Relaxed structures: Sr2SnGe2

In Sr2SnGe2, a fraction x of the Ge atoms was replaced by Si. Every composition used one cell of 10 atoms with 4 of these sites, and the atoms and the lattice relaxed.

Sr2SnGe2 (P2/m), relaxed in r2SCAN (our DFT code):
{"group": "P2/m", "cell": {"a": 4.027, "b": 4.68, "c": 7.75, "beta": 104.97}, "sites": [["Ge", "2n", 0.2995, 0.5, 0.5998], ["Sn", "1e", 0.5, 0.5, 0], ["Sr", "2m", 0.1282, 0, 0.2568]]}

Sr2SnGe2 (P2/m), relaxed in PBEsol (our DFT code):
{"group": "P2/m", "cell": {"a": 3.999, "b": 4.618, "c": 7.648, "beta": 105.06}, "sites": [["Ge", "2n", 0.3007, 0.5, 0.6021], ["Sn", "1e", 0.5, 0.5, 0], ["Sr", "2m", 0.1285, 0, 0.2572]]}

Sr2SnGe2 (P2/m), relaxed in vdW-DF3-opt2 (Quantum ESPRESSO):
{"group": "P2/m", "cell": {"a": 4.006, "b": 4.622, "c": 7.708, "beta": 104.95}, "sites": [["Ge", "2n", 0.3, 0.5, 0.6009], ["Sn", "1e", 0.5, 0.5, 0], ["Sr", "2m", 0.1283, 0, 0.2567]]}

Sr2SnGe2 (P2/m), relaxed in LDA (GPAW):
{"group": "P2/m", "cell": {"a": 3.963, "b": 4.56, "c": 7.553, "beta": 105.19}, "sites": [["Ge", "2n", 0.3012, 0.5, 0.6027], ["Sn", "1e", 0.5, 0.5, 0], ["Sr", "2m", 0.1275, 0, 0.2558]]}

Sr2SnGe2 (P2/m), relaxed in HSE06 (our DFT code):
{"group": "P2/m", "cell": {"a": 4.015, "b": 4.699, "c": 7.76, "beta": 104.89}, "sites": [["Ge", "2n", 0.2997, 0.5, 0.6003], ["Sn", "1e", 0.5, 0.5, 0], ["Sr", "2m", 0.1286, 0, 0.2573]]}

Sr2SnGe2 (P2/m), relaxed in optB88-vdW (CP2K):
{"group": "P2/m", "cell": {"a": 4.082, "b": 4.7, "c": 7.967, "beta": 104.77}, "sites": [["Ge", "2n", 0.2997, 0.5, 0.6004], ["Sn", "1e", 0.5, 0.5, 0], ["Sr", "2m", 0.1281, 0, 0.2566]]}

Sr4Sn2SiGe3 (Cm), relaxed in PBEsol (our DFT code):
{"group": "Cm", "cell": {"a": 7.931, "b": 9.24, "c": 7.622, "beta": 105.05}, "sites": [["Ge", "2a", 0.0953, 0, 0.4028], ["Ge", "2a", 0.1057, 0.5, 0.4016], ["Ge", "2a", 0.4019, 0, 0.6036], ["Si", "2a", 0.3994, 0.5, 0.6021], ["Sn", "2a", 0.0072, 0.5, 0.001], ["Sn", "2a", 0.4909, 0.5, 0.989], ["Sr", "4b", 0.1852, 0.248, 0.7426], ["Sr", "4b", 0.3146, 0.2466, 0.2574]]}

Sr2SnSiGe (Pm), relaxed in r2SCAN (our DFT code):
{"group": "Pm", "cell": {"a": 3.946, "b": 4.68, "c": 7.781, "beta": 104.62}, "sites": [["Ge", "1b", 0.7081, 0.5, 0.4151], ["Si", "1b", 0.3027, 0.5, 0.6055], ["Sn", "1b", 0.4895, 0.5, 0.9805], ["Sr", "1a", 0.1284, 0, 0.2561], ["Sr", "1a", 0.8712, 0, 0.7427]]}

Sr2SnSiGe (Pm), relaxed in PBEsol (our DFT code):
{"group": "Pm", "cell": {"a": 3.93, "b": 4.62, "c": 7.602, "beta": 104.95}, "sites": [["Ge", "1b", 0.7036, 0.5, 0.4068], ["Si", "1b", 0.3017, 0.5, 0.6036], ["Sn", "1b", 0.4949, 0.5, 0.99], ["Sr", "1a", 0.1285, 0, 0.2573], ["Sr", "1a", 0.8713, 0, 0.7423]]}

Sr2SnSiGe (Pm), relaxed in vdW-DF3-opt2 (Quantum ESPRESSO):
{"group": "Pm", "cell": {"a": 3.942, "b": 4.626, "c": 7.68, "beta": 104.77}, "sites": [["Ge", "1b", 0.7045, 0.5, 0.4078], ["Si", "1b", 0.3013, 0.5, 0.603], ["Sn", "1b", 0.494, 0.5, 0.9892], ["Sr", "1a", 0.1286, 0, 0.2566], ["Sr", "1a", 0.8715, 0, 0.7433]]}

Sr2SnSiGe (Pm), relaxed in LDA (GPAW):
{"group": "Pm", "cell": {"a": 3.904, "b": 4.567, "c": 7.504, "beta": 105.04}, "sites": [["Ge", "1b", 0.7027, 0.5, 0.4052], ["Si", "1b", 0.3016, 0.5, 0.6035], ["Sn", "1b", 0.4956, 0.5, 0.9914], ["Sr", "1a", 0.1285, 0, 0.256], ["Sr", "1a", 0.8716, 0, 0.744]]}

Sr2SnSiGe (Pm), relaxed in HSE06 (our DFT code):
{"group": "Pm", "cell": {"a": 3.931, "b": 4.693, "c": 7.799, "beta": 104.54}, "sites": [["Ge", "1b", 0.7083, 0.5, 0.4156], ["Si", "1b", 0.3034, 0.5, 0.607], ["Sn", "1b", 0.489, 0.5, 0.9794], ["Sr", "1a", 0.1288, 0, 0.2567], ["Sr", "1a", 0.8704, 0, 0.7413]]}

Sr2SnSiGe (Pm), relaxed in optB88-vdW (CP2K):
{"group": "Pm", "cell": {"a": 3.978, "b": 4.684, "c": 7.939, "beta": 104.43}, "sites": [["Ge", "1b", 0.7081, 0.5, 0.4147], ["Si", "1b", 0.3032, 0.5, 0.6066], ["Sn", "1b", 0.4899, 0.5, 0.9819], ["Sr", "1a", 0.1284, 0, 0.2558], ["Sr", "1a", 0.8704, 0, 0.741]]}

Sr4Sn2Si3Ge (Cm), relaxed in PBEsol (our DFT code):
{"group": "Cm", "cell": {"a": 7.813, "b": 9.246, "c": 7.546, "beta": 104.89}, "sites": [["Ge", "2a", 0.1006, 0.5, 0.4048], ["Si", "2a", 0.1026, 0, 0.4068], ["Si", "2a", 0.3948, 0, 0.5995], ["Si", "2a", 0.4047, 0.5, 0.599], ["Sn", "2a", 0.0058, 0, 0.0006], ["Sn", "2a", 0.4913, 0, 0.9899], ["Sr", "4b", 0.1851, 0.2527, 0.7419], ["Sr", "4b", 0.3149, 0.2517, 0.2578]]}

Sr2SnSi2 (P2/m), relaxed in r2SCAN (our DFT code):
{"group": "P2/m", "cell": {"a": 3.908, "b": 4.687, "c": 7.644, "beta": 104.78}, "sites": [["Si", "2n", 0.296, 0.5, 0.5923], ["Sn", "1e", 0.5, 0.5, 0], ["Sr", "2m", 0.1284, 0, 0.257]]}

Sr2SnSi2 (P2/m), relaxed in PBEsol (our DFT code):
{"group": "P2/m", "cell": {"a": 3.882, "b": 4.623, "c": 7.501, "beta": 104.9}, "sites": [["Si", "2n", 0.2972, 0.5, 0.5948], ["Sn", "1e", 0.5, 0.5, 0], ["Sr", "2m", 0.1297, 0, 0.2583]]}

Sr2SnSi2 (P2/m), relaxed in vdW-DF3-opt2 (Quantum ESPRESSO):
{"group": "P2/m", "cell": {"a": 3.899, "b": 4.631, "c": 7.599, "beta": 104.84}, "sites": [["Si", "2n", 0.2971, 0.5, 0.5946], ["Sn", "1e", 0.5, 0.5, 0], ["Sr", "2m", 0.1285, 0, 0.257]]}

Sr2SnSi2 (P2/m), relaxed in HSE06 (our DFT code):
{"group": "P2/m", "cell": {"a": 3.887, "b": 4.695, "c": 7.652, "beta": 104.68}, "sites": [["Si", "2n", 0.2962, 0.5, 0.5929], ["Sn", "1e", 0.5, 0.5, 0], ["Sr", "2m", 0.1291, 0, 0.2582]]}
